Relaxed structures from a DFT study of one H2O molecule in amorphous TiO2

They can include metastable forms, forms that only their symmetry keeps from distorting, and reference structures, such as a clean host or a free molecule. Many lattices were held, and may come from another functional. Learned potentials proposed many of the starting structures, and made any amorphous part.

A cell of the film with one added H2O (2 H, 73 O and 36 Ti atoms), relaxed in r2SCAN+rVV10:
111
Lattice="10.6624 0.0997 0.0212 0.0999 10.5433 0.1123 0.0217 0.1179 11.0755" pbc="T T T"
O 4.407 5.97 0.099
O 8.002 9.943 0.145
Ti 6.995 3.588 0.192
O 7.489 5.633 0.341
O 0.241 9.022 0.33
O 3.25 8.948 0.426
Ti 9.117 6.425 0.591
H 1.036 0.908 0.769
Ti 5.108 8.769 0.902
O 1.833 0.404 1.04
O 9.765 1.136 1.026
O 10.287 5.089 1.028
Ti 9.786 2.955 1.166
Ti 9.382 9.914 1.3
O 5.608 3.854 1.549
Ti 1.668 8.66 1.525
Ti 1.414 5.013 1.705
O 9.069 7.884 1.73
H 2.205 0.864 1.824
O 1.536 6.873 1.772
O 0.866 3.04 1.947
O 8.089 3.461 1.9
Ti 4.738 5.542 1.919
O 5.947 9.836 2.088
O 4.549 7.457 2.304
O 3.286 4.934 2.746
O 0.305 9.168 2.873
O 2.715 9.312 2.997
O 8.657 10.014 3.061
O 4.163 1.013 3.208
Ti 6.606 3.414 3.171
O 6.919 1.626 3.417
O 6.106 5.479 3.364
O 0.774 4.798 3.545
O 9.07 6.112 3.534
Ti 5.722 0.14 3.561
O 9.694 2.151 3.557
Ti 9.376 8.117 3.577
O 1.668 1.237 3.696
Ti 0.645 2.857 3.867
Ti 3.749 8.076 3.94
O 4.836 3.254 4.326
Ti 8.674 0.787 4.371
O 7.699 7.908 4.356
Ti 1.274 10.009 4.373
O 5.153 9 4.48
Ti 7.443 5.974 4.616
Ti 3.414 1.658 4.726
O 7.602 3.955 4.654
Ti 3.774 4.582 4.887
Ti 10.357 5.628 4.912
O 3.831 6.52 4.957
O 10.558 7.532 4.974
O 2.414 3.306 5.125
O 7.16 10.329 5.149
O 10.252 10.373 5.131
O 2.192 8.596 5.223
O 10.455 3.678 5.52
O 4.757 0.848 5.701
Ti 6.74 8.663 5.849
O 2.153 0.558 5.916
O 8.79 5.577 6.024
O 6.317 6.725 5.97
O 1.208 5.601 6.125
O 8.47 1.629 6.171
Ti 8.462 3.598 6.346
Ti 1.298 7.519 6.535
O 4.486 4.771 6.634
Ti 4.604 6.897 6.939
O 8.257 8.889 6.935
O 5.207 8.754 7.014
O 7.059 3.825 7.344
Ti 0.957 4.044 7.255
Ti 5.007 0.282 7.418
O 2.852 7.077 7.374
Ti 8.648 0.23 7.645
Ti 1.547 0.403 7.632
O 1.182 9.161 7.619
O 10.549 7.247 7.812
O 10.373 1.082 7.888
O 9.819 3.77 7.916
O 1.8 2.503 7.992
O 5.117 2.072 8.072
Ti 5.329 3.805 8.115
Ti 8.912 7.739 8.325
O 6.782 10.496 8.305
O 3.534 10.604 8.425
O 1.456 4.923 8.698
O 7.421 6.76 8.7
O 4.789 6.518 8.764
O 9.48 9.448 8.94
O 8.297 1.392 9.104
O 3.73 4.24 9.128
Ti 9.826 2.498 9.23
Ti 0.614 8.602 9.506
O 6.202 4.424 9.748
O 1.53 10.349 9.706
Ti 2.237 3.252 9.784
Ti 3.105 5.955 9.755
O 1.913 7.401 9.875
Ti 6.264 6.402 10.015
Ti 6.803 0.496 10.113
O 9.688 7.306 10.153
O 3.251 1.925 10.445
O 0.513 2.643 10.414
Ti 3.257 10.681 10.376
O 5.16 10.325 10.55
O 8.812 3.408 10.602
O 6.527 1.995 11.026
O 6.279 7.964 10.996
O 2.24 4.737 11.127

A cell of the film with one added H2O (2 H, 73 O and 36 Ti atoms), relaxed in r2SCAN+rVV10:
111
Lattice="10.6624 0.0997 0.0212 0.0999 10.5433 0.1123 0.0217 0.1179 11.0755" pbc="T T T"
Ti 6.953 3.585 0.177
O 2.296 4.555 0.181
O 8.053 9.985 0.152
O 4.789 6.415 0.3
O 7.505 5.728 0.354
O 0.283 9.094 0.405
O 3.131 9.154 0.5
Ti 5.012 8.465 0.629
Ti 9.145 6.472 0.671
O 10.34 5.119 1.022
O 9.687 1.2 1.089
Ti 9.836 2.999 1.061
Ti 9.395 9.972 1.333
H 3.081 2.007 1.434
O 5.661 3.912 1.601
Ti 1.648 8.611 1.623
H 4.234 3.011 1.77
Ti 1.446 4.999 1.753
O 9.11 7.92 1.817
O 6.101 9.217 1.815
O 8.192 3.497 1.891
O 1.467 6.86 1.867
O 0.789 3.017 2.012
Ti 4.864 5.701 2.049
O 3.408 2.605 2.13
O 4.26 7.525 2.372
O 3.381 5.071 2.849
O 0.241 9.313 2.845
O 4.77 0.674 3.01
O 8.418 10.008 3.031
O 2.61 9.374 3.084
Ti 6.784 3.312 3.164
Ti 6.35 10.235 3.337
O 7.142 1.582 3.393
O 6.164 5.657 3.411
O 0.85 4.75 3.587
O 9.123 6.149 3.58
O 1.949 1.187 3.68
Ti 9.441 8.231 3.689
O 9.972 1.848 3.833
Ti 0.828 2.773 3.905
Ti 3.737 8.173 4.022
Ti 3.777 1.721 4.084
O 4.993 3.253 4.189
O 5.328 8.905 4.351
Ti 1.241 10.078 4.421
Ti 8.703 0.732 4.508
O 7.805 7.941 4.517
O 7.67 3.955 4.644
Ti 7.547 6.005 4.644
Ti 3.829 4.585 4.795
O 2.567 3.304 4.934
Ti 10.438 5.586 4.909
O 10.733 7.466 4.947
O 3.777 6.595 5.047
O 9.955 9.894 5.05
O 7.059 10.355 5.23
O 2.199 8.738 5.346
O 4.253 0.878 5.65
O 10.56 3.636 5.561
O 1.221 0.582 5.912
Ti 6.702 8.685 5.938
O 8.849 5.528 6.032
O 6.345 6.717 6.037
O 8.499 1.588 6.24
O 1.219 5.57 6.198
Ti 8.457 3.6 6.38
O 4.514 4.761 6.567
Ti 1.227 7.564 6.562
Ti 4.66 6.867 6.861
O 5.075 8.732 6.937
O 8.135 8.87 7.1
Ti 0.881 3.983 7.231
Ti 4.88 0.42 7.287
O 7.038 3.811 7.332
O 2.786 6.958 7.514
Ti 1.391 0.501 7.642
Ti 8.527 0.199 7.732
O 10.456 7.235 7.723
O 1.208 9.115 7.74
O 9.779 3.786 7.923
O 10.268 1.097 8.046
O 5.024 2.149 7.967
O 1.754 2.535 7.992
Ti 5.275 3.878 8.11
O 3.336 0.137 8.206
O 6.661 10.577 8.26
Ti 8.886 7.685 8.423
O 7.569 6.486 8.647
O 4.824 6.417 8.674
O 1.382 4.97 8.751
O 9.473 9.461 8.992
O 3.664 4.229 9.129
O 8.182 1.393 9.158
Ti 2.846 6.095 9.166
Ti 9.733 2.511 9.252
Ti 0.583 8.697 9.587
O 6.134 4.386 9.789
O 1.472 10.401 9.769
Ti 2.222 3.359 9.929
Ti 6.325 6.456 9.982
O 1.902 7.443 9.957
Ti 3.145 0.144 10.148
Ti 6.739 0.446 10.15
O 9.715 7.35 10.21
O 0.428 2.75 10.406
O 6.353 8.204 10.398
O 8.731 3.469 10.549
O 5.082 10.301 10.509
O 3.04 1.861 10.65
O 6.486 1.957 11.095

A cell of the film with one added H2O (2 H, 73 O and 36 Ti atoms), relaxed in r2SCAN+rVV10:
111
Lattice="10.7919 -0.0655 -0.2693 -0.0672 10.9667 -0.2822 -0.2748 -0.2858 10.7165" pbc="T T T"
O 9.624 9.535 -0.278
O 10.653 1.474 -0.196
O 7.014 10.341 -0.094
O 8.348 5.26 0.003
O 1.114 6.586 0.025
Ti 3.167 10.034 -0.028
Ti 7.235 3.359 0.134
O 1.521 10.65 0.059
Ti 6.556 6.663 0.239
O 2.691 2.629 0.322
Ti 4.231 3.771 0.43
O 5.919 4.888 0.425
Ti 10.636 10.775 0.52
O 4.216 0.553 0.733
Ti 1.003 2.916 0.825
O 6.748 1.623 0.963
O 5.462 7.823 1.034
O 3.207 6.5 1.249
O 10.297 5.989 1.427
O 3.244 9.31 1.674
O 9.195 0.662 1.766
O 8.163 3.473 1.769
O 7.674 6.894 1.826
O 1.704 4.402 1.946
Ti 7.389 0.06 2.015
Ti 8.737 5.288 2.034
Ti 1.508 6.316 1.973
O 4.571 3.647 2.238
O 0.467 2.346 2.54
Ti 4.946 8.714 2.545
O 0.408 10.143 2.467
O 5.799 10.241 2.469
Ti 9.19 2.183 3.013
O 8.272 9.572 2.956
O 1.469 7.797 3.051
O 9.906 4.032 3.19
O 7.439 1.395 3.341
Ti 2.167 9.611 3.299
Ti 1.126 3.862 3.668
Ti 7.859 7.721 3.66
Ti 9.992 9.936 3.685
O 8.376 5.829 3.885
O 5.943 7.679 3.861
O 9.861 8.016 3.867
Ti 4.513 3.875 3.979
O 1.018 5.684 3.963
O 2.846 0.325 4.061
O 3.948 5.689 4.106
O 3.705 8.706 4.067
O 10.146 0.921 4.162
O 2.726 3.172 4.411
O 4.991 2.059 4.602
O 1.02 9.479 4.828
O 8.645 2.713 4.912
O 6.124 4.324 4.894
Ti 0.675 7.381 4.889
Ti 9.439 4.644 5.005
Ti 6.801 1.718 5.117
Ti 4.212 7.136 5.077
Ti 3.188 1.478 5.336
O 0.304 3.582 5.545
O 7.899 8.165 5.504
O 10.266 6.206 5.719
O 2.419 7.202 5.694
O 9.678 10.253 5.701
O 7.085 0.087 5.807
Ti 10.489 1.884 5.778
O 1.408 1.123 6.301
O 8.403 4.713 6.486
Ti 8.006 9.737 6.452
O 4.256 0.714 6.641
Ti 6.521 4.588 6.64
O 4.854 5.896 6.648
O 6.5 2.586 6.788
O 4.337 8.242 6.929
Ti 0.733 10.266 6.852
O 3.606 3.316 7.092
Ti 8.989 6.741 7.103
O 0.584 8.295 7.057
O 2.554 9.848 7.339
O 9.734 2.189 7.382
O 7.103 6.384 7.356
Ti 2.293 7.936 7.522
Ti 4.529 10.147 7.535
O 6.392 9.188 7.706
O 8.84 8.444 7.804
Ti 5.017 2.278 7.963
Ti 3.833 4.913 7.973
Ti 5.715 7.373 8.027
H 2.375 1.361 8.122
O 2.384 6.103 8.101
O 5.595 4.134 8.328
O 8.322 -0.154 8.515
O 0.15 0.091 8.51
O 9.716 6.023 8.538
O 5.717 0.621 8.554
O 3.09 1.362 8.786
Ti 9.395 1.254 8.879
O 4.732 6.503 9.303
Ti 7.884 9.186 9.349
O 4.359 9.759 9.302
O 2.464 8.156 9.539
O 8.005 2.388 9.609
O 7.038 7.529 9.643
H 2.705 1.684 9.652
O 3.195 4.546 9.833
O 5.059 2.408 10.065
Ti 9.906 5.311 10.192
Ti 2.606 6.408 10.164
Ti 5.405 0.399 10.433
O -0.163 3.767 10.373

A cell of the film with one added H2O (2 H, 73 O and 36 Ti atoms), relaxed in r2SCAN+rVV10:
111
Lattice="10.7919 -0.0655 -0.2693 -0.0672 10.9667 -0.2822 -0.2748 -0.2858 10.7165" pbc="T T T"
O 10.583 1.436 -0.264
O 9.628 9.514 -0.241
O 7.025 10.35 -0.109
O 8.343 5.285 -0.02
O 1.146 6.548 0.018
Ti 3.163 10.081 -0.004
O 1.501 10.66 0.04
O 2.616 2.564 0.226
Ti 7.208 3.362 0.17
Ti 6.563 6.605 0.233
Ti 4.125 3.622 0.423
O 5.931 4.836 0.435
Ti 10.617 10.796 0.521
O 4.22 0.59 0.769
Ti 0.958 2.866 0.764
O 6.749 1.634 0.963
O 5.448 7.765 1.021
O 3.198 6.531 1.334
O 10.297 6.003 1.408
O 3.237 9.299 1.663
O 9.22 0.628 1.844
O 8.172 3.477 1.758
O 7.675 6.889 1.808
O 1.693 4.344 1.922
Ti 7.396 -0.006 2.025
Ti 8.741 5.284 2.017
Ti 1.495 6.274 1.983
O 4.52 3.62 2.224
O 5.799 10.171 2.431
O 0.49 2.275 2.519
Ti 4.938 8.64 2.536
O 0.435 10.217 2.511
O 1.428 7.799 3.001
O 8.262 9.581 2.973
Ti 9.205 2.16 3.082
O 9.952 4.016 3.134
O 7.426 1.313 3.329
Ti 2.151 9.608 3.27
Ti 1.123 3.776 3.635
Ti 7.853 7.705 3.656
Ti 9.967 9.996 3.71
O 5.958 7.652 3.834
O 9.876 8.059 3.823
O 1.04 5.649 3.925
O 8.409 5.832 3.851
O 3.021 0.243 3.987
Ti 4.492 3.902 3.966
O 3.852 5.684 4.121
O 3.679 8.626 4.053
O 10.084 1.045 4.379
O 2.735 3.133 4.461
O 5.041 2.091 4.604
O 8.375 2.947 4.702
Ti 0.66 7.328 4.782
O 6.039 4.456 4.885
O 1.055 9.467 4.852
Ti 9.422 4.592 4.961
Ti 6.846 1.72 5.074
Ti 4.1 7.12 5.12
Ti 3.266 1.411 5.27
O 0.238 3.559 5.514
O 7.906 8.126 5.494
O 10.283 6.244 5.686
O 9.691 10.104 5.667
O 7.128 0.092 5.829
O 2.336 7.216 5.76
O 1.597 1.015 6.122
Ti -0.058 1.949 6.385
Ti 8.043 9.716 6.434
O 8.413 4.787 6.47
Ti 6.53 4.665 6.607
O 4.293 0.78 6.735
O 6.555 2.663 6.722
O 4.799 5.882 6.693
Ti 0.843 10.267 6.772
O 4.327 8.247 6.949
Ti 9.011 6.734 7.061
O 9.311 2.198 7.175
O 7.087 6.442 7.316
O 0.605 8.415 7.286
O 3.598 3.226 7.442
O 2.597 9.902 7.381
Ti 4.588 10.161 7.523
Ti 2.293 7.954 7.62
O 6.39 9.19 7.719
H 2.012 2.979 7.79
O 8.83 8.422 7.812
Ti 5.205 2.303 7.93
O 1.031 2.988 7.956
Ti 5.726 7.391 8.034
O 0.135 0.484 8.117
H 0.78 3.92 8.066
Ti 3.922 4.946 8.123
O 2.42 6.1 8.164
O 5.714 4.18 8.327
O 8.375 -0.18 8.517
O 9.758 6 8.498
O 5.779 0.627 8.569
Ti 9.294 1.334 8.79
O 4.761 6.466 9.329
O 4.33 9.846 9.296
Ti 7.903 9.165 9.358
O 7.935 2.409 9.559
O 7.034 7.526 9.643
O 2.518 8.171 9.594
O 3.194 4.567 9.946
O 4.996 2.377 10.002
Ti 9.891 5.334 10.18
Ti 2.645 6.429 10.252
Ti 5.41 0.421 10.448
O -0.238 3.764 10.377

A cell of the film with one added H2O (2 H, 73 O and 36 Ti atoms), relaxed in r2SCAN+rVV10:
111
Lattice="10.7919 -0.0655 -0.2693 -0.0672 10.9667 -0.2822 -0.2748 -0.2858 10.7165" pbc="T T T"
O 9.642 9.526 -0.293
O 10.613 1.482 -0.201
O 7.01 10.32 -0.103
O 8.358 5.277 -0.013
O 1.153 6.557 0.047
Ti 3.169 10.101 -0.034
Ti 7.221 3.333 0.13
O 1.519 10.702 0.072
O 2.645 2.573 0.246
Ti 6.574 6.576 0.174
Ti 4.158 3.611 0.41
O 5.939 4.812 0.431
Ti 10.619 10.784 0.509
O 4.252 0.592 0.747
Ti 0.99 2.9 0.792
O 6.741 1.632 0.903
O 5.489 7.783 0.959
O 3.206 6.606 1.349
O 10.297 6.012 1.424
O 9.161 0.668 1.726
O 8.177 3.479 1.744
O 3.236 9.344 1.661
O 7.671 6.89 1.799
O 1.727 4.387 1.937
Ti 7.362 0.032 2.018
Ti 8.732 5.306 2.021
Ti 1.504 6.315 2.012
O 4.556 3.514 2.229
O 0.446 2.338 2.524
Ti 4.913 8.603 2.452
O 5.799 10.132 2.466
O 0.408 10.179 2.479
Ti 9.188 2.193 2.943
O 8.28 9.583 2.901
O 1.425 7.814 3.062
O 9.922 4.056 3.154
O 7.39 1.419 3.282
Ti 2.144 9.619 3.274
Ti 7.812 7.723 3.626
Ti 1.122 3.866 3.654
Ti 9.978 9.923 3.697
O 5.908 7.576 3.795
O 8.371 5.848 3.878
O 9.835 8.019 3.887
Ti 4.517 3.752 3.97
O 1.024 5.682 3.963
O 3.673 8.598 4.012
O 10.049 0.916 4.141
O 3.925 5.572 4.108
O 2.919 0.233 4.22
O 2.703 3.12 4.449
O 4.967 2.001 4.725
O 8.637 2.793 4.837
O 1.02 9.47 4.828
H 4.494 9.53 4.834
O 6.153 4.213 4.863
Ti 0.679 7.431 4.918
Ti 9.468 4.681 4.976
Ti 6.869 1.9 5.058
Ti 4.181 6.991 5.083
H 5.81 10.51 5.143
Ti 3.084 1.491 5.45
O 7.793 8.321 5.417
O 0.286 3.58 5.523
O 5.112 9.929 5.521
Ti 10.424 1.885 5.741
O 10.284 6.23 5.718
O 2.426 7.153 5.716
O 9.701 10.244 5.698
O 7.276 0.293 5.775
O 1.316 1.112 6.238
O 8.443 4.734 6.476
Ti 8.03 9.783 6.452
Ti 6.556 4.639 6.627
O 4.873 5.869 6.626
O 6.603 2.641 6.81
Ti 0.739 10.291 6.875
O 4.005 0.957 6.988
O 0.607 8.299 7.04
Ti 9.041 6.742 7.118
O 4.258 8.167 7.092
O 7.13 6.454 7.243
O 9.669 2.166 7.335
O 3.619 3.348 7.285
O 2.554 9.879 7.346
Ti 4.5 10.172 7.453
Ti 2.312 7.924 7.579
O 8.862 8.463 7.746
O 6.416 9.163 7.773
Ti 5.161 2.308 7.926
Ti 5.747 7.394 8.024
Ti 3.896 4.931 8.095
O 2.432 6.116 8.168
O 5.713 4.212 8.328
O 8.316 -0.157 8.535
O 0.13 0.091 8.524
O 5.763 0.596 8.484
O 9.755 6.044 8.554
Ti 9.369 1.264 8.868
O 4.801 6.482 9.338
Ti 7.88 9.159 9.345
O 4.319 9.835 9.287
O 7.987 2.406 9.563
O 7.112 7.473 9.621
O 2.466 8.178 9.579
O 4.99 2.36 9.946
O 3.228 4.58 9.95
Ti 9.921 5.321 10.205
Ti 2.644 6.447 10.246
Ti 5.41 0.377 10.372
O -0.176 3.77 10.368

A cell of the film with one added H2O (2 H, 73 O and 36 Ti atoms), relaxed in r2SCAN+rVV10:
111
Lattice="10.7919 -0.0655 -0.2693 -0.0672 10.9667 -0.2822 -0.2748 -0.2858 10.7165" pbc="T T T"
O 9.612 9.52 -0.347
O 10.656 1.447 -0.205
Ti 3.464 6.888 -0.169
O 7.03 10.372 -0.174
O 10.559 3.944 -0.066
O 8.302 5.318 0.022
Ti 3.153 10.108 -0.048
O 1.484 10.634 0.003
O 1.441 6.503 0.12
Ti 6.689 6.567 0.134
O 2.612 2.701 0.18
Ti 7.234 3.418 0.151
Ti 4.135 3.662 0.408
O 5.929 4.883 0.414
Ti 10.61 10.746 0.496
O 4.196 0.635 0.72
O 5.218 7.663 0.718
O 6.729 1.65 0.94
Ti 0.963 2.872 0.898
O 10.344 6.175 1.375
O 3.202 9.348 1.636
O 9.17 0.708 1.69
O 3.295 6.667 1.69
O 7.603 6.979 1.745
O 8.107 3.533 1.801
Ti 8.788 5.367 1.919
Ti 7.392 0.01 1.984
O 1.764 4.397 2.035
Ti 1.535 6.331 2.112
O 4.537 3.581 2.211
O 5.882 9.917 2.294
Ti 4.879 8.457 2.414
O 0.421 10.183 2.453
O 0.481 2.317 2.616
O 8.368 9.601 2.81
Ti 9.166 2.222 2.939
O 9.92 4.077 3.114
O 1.379 7.848 3.136
O 7.402 1.354 3.296
Ti 2.211 9.614 3.304
Ti 7.862 7.811 3.605
Ti 1.125 3.882 3.705
O 5.812 7.456 3.728
Ti 10.03 9.98 3.681
O 8.417 5.92 3.815
Ti 4.491 3.829 3.957
O 0.96 5.709 4.029
O 9.783 8.081 4.012
O 3.706 8.66 3.989
O 2.87 0.305 4.144
O 10.045 0.935 4.135
O 3.837 5.592 4.178
O 2.697 3.158 4.506
O 4.94 2.056 4.656
O 8.62 2.795 4.832
O 6.129 4.283 4.825
O 1.001 9.535 4.845
Ti 9.438 4.722 4.937
Ti 6.775 1.836 5.026
Ti 4.23 7.073 5.035
Ti 0.672 7.455 4.965
O 7.572 8.493 5.264
Ti 3.084 1.483 5.424
O 0.246 3.596 5.551
O 2.418 7.286 5.68
O 9.654 10.349 5.708
O 7.037 0.245 5.801
Ti 10.392 1.9 5.755
O 10.289 6.222 5.791
O 1.313 1.145 6.252
Ti 7.959 9.882 6.381
O 8.461 4.751 6.493
Ti 6.565 4.661 6.576
O 4.87 5.901 6.606
O 6.601 2.665 6.746
O 4.157 0.826 6.797
O 4.332 8.281 6.9
Ti 0.738 10.319 6.882
O 7.13 6.528 7.091
O 0.613 8.317 7.086
Ti 9.047 6.745 7.181
O 9.777 2.276 7.426
O 3.624 3.285 7.416
O 2.547 9.895 7.409
Ti 2.332 7.948 7.541
Ti 4.535 10.191 7.515
O 8.794 8.501 7.614
O 6.372 9.249 7.676
Ti 5.199 2.367 7.928
O 2.435 6.083 7.944
Ti 5.768 7.427 7.908
Ti 3.886 4.992 8.085
H 0.011 3.868 8.247
H 1.116 5.051 8.226
O 5.768 4.24 8.284
O 8.301 -0.109 8.493
O 0.109 0.109 8.52
O 5.741 0.66 8.537
O 0.561 4.465 8.794
O 9.539 6.27 8.786
Ti 9.369 1.286 8.904
O 4.785 6.487 9.184
Ti 7.872 9.216 9.282
O 4.331 9.866 9.278
O 7.036 7.533 9.512
O 7.985 2.412 9.593
O 2.604 8.105 9.614
O 5.022 2.438 9.974
O 3.286 4.755 10.024
Ti 10.314 5.391 10.178
Ti 5.405 0.465 10.413

A cell of the film with one added H2O (2 H, 73 O and 36 Ti atoms), relaxed in r2SCAN+rVV10:
111
Lattice="10.7919 -0.0655 -0.2693 -0.0672 10.9667 -0.2822 -0.2748 -0.2858 10.7165" pbc="T T T"
O 9.686 9.448 -0.358
O 10.667 1.5 -0.222
Ti 3.386 6.871 -0.154
O 7.053 10.258 -0.169
Ti 3.16 10.073 -0.081
O 1.509 10.663 -0.009
O 8.372 5.215 0.142
O 2.668 2.601 0.211
Ti 7.249 3.314 0.166
Ti 6.698 6.53 0.187
O 1.438 6.561 0.265
Ti 4.175 3.646 0.388
O 5.962 4.827 0.369
Ti 10.63 10.741 0.481
O 4.254 0.551 0.721
O 5.236 7.606 0.666
Ti 1.024 2.903 0.808
O 6.777 1.556 0.922
O 10.329 6.021 1.426
O 3.2 9.258 1.579
O 9.186 0.633 1.667
O 3.365 6.618 1.722
Ti 7.343 10.856 1.709
O 8.105 3.429 1.837
O 7.608 6.934 1.768
O 1.777 4.352 2.02
Ti 8.77 5.27 2.019
Ti 1.587 6.278 2.121
O 4.587 3.515 2.164
O 5.895 9.809 2.294
Ti 4.878 8.353 2.389
O 0.44 10.11 2.405
O 0.448 2.318 2.526
O 8.401 9.516 2.795
Ti 9.162 2.135 2.933
O 9.904 4.002 3.146
O 1.379 7.773 3.17
O 7.407 1.218 3.302
Ti 2.228 9.527 3.263
Ti 7.88 7.755 3.629
Ti 1.111 3.819 3.691
O 5.809 7.348 3.707
Ti 10.077 9.91 3.663
Ti 4.487 3.74 3.917
O 8.426 5.881 3.854
O 3.716 8.572 3.942
O 9.799 8.016 4.048
O 2.912 0.212 4.111
O 10.093 0.848 4.104
O 3.775 5.498 4.105
O 0.91 5.628 4.079
O 2.695 3.064 4.464
O 4.968 1.987 4.613
O 8.618 2.669 4.814
O 6.063 4.294 4.779
O 1.023 9.503 4.804
Ti 9.498 4.679 4.961
Ti 4.259 6.947 4.961
Ti 0.672 7.399 5.013
Ti 6.814 1.706 5.051
O 7.549 8.453 5.261
Ti 3.112 1.406 5.373
O 0.258 3.505 5.539
O 2.469 7.209 5.65
Ti 10.389 1.82 5.735
O 9.688 10.263 5.715
O 7.082 0.153 5.875
O 10.288 6.147 5.885
O 1.342 1.082 6.219
O 8.37 4.66 6.36
Ti 8.034 9.759 6.424
Ti 6.482 4.617 6.532
O 4.76 5.837 6.571
O 6.526 2.634 6.705
O 4.191 0.816 6.781
O 4.395 8.283 6.828
Ti 0.8 10.311 6.853
O 7.065 6.459 7.022
O 0.738 8.329 6.972
O 9.657 2.135 7.344
Ti 9.011 6.446 7.332
Ti 2.472 7.96 7.435
O 2.617 9.899 7.378
O 3.536 3.234 7.483
Ti 4.606 10.179 7.491
O 8.82 8.295 7.686
O 6.42 9.177 7.727
Ti 5.149 2.352 7.932
Ti 5.763 7.369 7.899
O 2.293 6.072 7.982
Ti 3.769 4.977 8.064
O 5.677 4.214 8.249
O 8.36 -0.227 8.528
O 0.158 0.068 8.513
O 5.775 0.637 8.528
H 0.899 6.388 8.531
O 8.975 5.352 8.701
Ti 9.389 1.229 8.872
O 0.027 6.805 8.895
O 4.671 6.495 9.103
H 0.272 7.705 9.186
O 4.354 9.815 9.245
Ti 7.91 9.108 9.287
O 7.064 7.395 9.518
O 8.019 2.365 9.612
O 2.555 8.104 9.575
O 5.046 2.378 9.987
O 3.24 4.737 10.044
Ti 10.092 5.431 10.203
Ti 5.446 0.379 10.401
O -0.054 3.873 10.418

A cell of the film with one added H2O (2 H, 73 O and 36 Ti atoms), relaxed in r2SCAN+rVV10:
111
Lattice="10.4854 0.1051 0.0141 0.1136 10.9797 0.2415 0.0164 0.2388 10.7109" pbc="T T T"
Ti 2.953 2.479 0.061
O 7.131 3.472 0.115
O 10.29 3.568 0.136
Ti 5.432 0.342 0.183
O 5.859 7.731 0.258
O 0.392 7.06 0.6
O 4.705 3.185 0.676
Ti 2.439 10.579 0.808
O 3.671 0.909 0.948
O 2.313 4.049 0.859
Ti 7.338 8.948 0.937
Ti 3.923 4.991 1.157
O 3.497 6.743 1.207
O 6.492 1.252 1.336
Ti 9.882 10.873 1.315
O 9.492 1.547 1.626
Ti 4.561 8.169 1.645
O 5.674 9.825 1.743
Ti 6.528 3.227 1.831
O 8.19 10.334 1.942
Ti 9.887 3.33 2.037
O 10.496 5.226 1.98
O 8.124 7.612 2.062
O 2.945 9.19 2.068
O 5.528 4.835 2.304
Ti 10.094 7.074 2.398
O 1.245 11.017 2.393
O 8.187 3.765 2.545
O 10.372 9.047 2.459
O 5.497 7.4 2.977
Ti 6.863 0.267 3.064
O 0.726 2.671 3.159
O 3.139 4.985 3.322
O 6.278 2.228 3.429
Ti 1.425 9.213 3.407
O 1.299 7.165 3.465
Ti 1.914 1.381 3.66
O 3.528 2.152 3.741
O 9.095 6.411 3.844
Ti 4.921 5.682 3.907
Ti 7.396 7.56 3.874
H 8.028 4.17 4.103
O 6.99 9.351 4.094
O 8.239 0.585 4.176
O 5.357 0.209 4.437
Ti 2.082 5.85 4.507
O 2.45 10.531 4.487
Ti 5.03 2.173 4.792
O 6.477 6.214 4.858
O 3.724 6.795 4.85
O 0.476 4.906 4.963
O 5.164 4.15 5.117
O 8.083 4.297 5.097
O 0.594 9.127 5.133
H 8.547 3.456 5.431
O 1.474 1.49 5.473
O 8.397 7.826 5.509
Ti 9.322 6.049 5.714
Ti 6.146 9.872 5.802
O 6.799 1.86 5.93
O 9.502 2.467 5.884
Ti 8.507 0.954 6.001
O 5.224 8.436 5.962
Ti 0.545 3.385 6.207
Ti 1.624 10.592 6.205
O 2.366 3.655 6.373
Ti 9.615 8.977 6.372
Ti 6.258 5.005 6.458
O 4.398 1.922 6.619
O 2.291 6.308 6.633
O 7.883 9.976 6.598
O 10.269 10.9 6.621
O 10.343 7.265 6.7
Ti 3.8 7.474 6.729
O 2.82 9.119 6.837
O 7.943 5.735 7.021
O 10.241 4.883 7.277
O 5.157 6.121 7.33
Ti 2.739 2.276 7.494
O 2.469 0.317 7.583
Ti 6.09 1.629 7.645
O 5.428 10.634 7.642
O 6.19 3.619 7.813
O 7.754 0.794 7.924
O 0.817 2.413 7.971
Ti 1.047 6.227 7.998
O 9.593 9.153 8.284
Ti 3.851 9.951 8.34
O 6.942 8.303 8.539
Ti 8.653 5.035 8.638
O 4.242 8.073 8.556
Ti 7.882 9.871 8.747
O 8.855 3.263 8.79
O 1.357 7.869 8.8
O 3.396 3.022 9.033
O 6.979 5.619 9.309
Ti 5.78 7.107 9.252
O 1.783 5.299 9.359
O 5.603 1.829 9.491
Ti 10.245 2.311 9.546
O 9.851 6.159 9.459
Ti 5.766 3.966 9.719
Ti 0.136 8.56 9.905
O 9.498 0.755 9.996
O 4.706 5.528 10.142
O 3.786 10.295 10.181
O 6.76 10.433 10.203
O 1.521 1.586 10.525
O 8.789 9.115 10.499
Ti 0.661 5.41 10.812
O 0.941 9.962 10.755
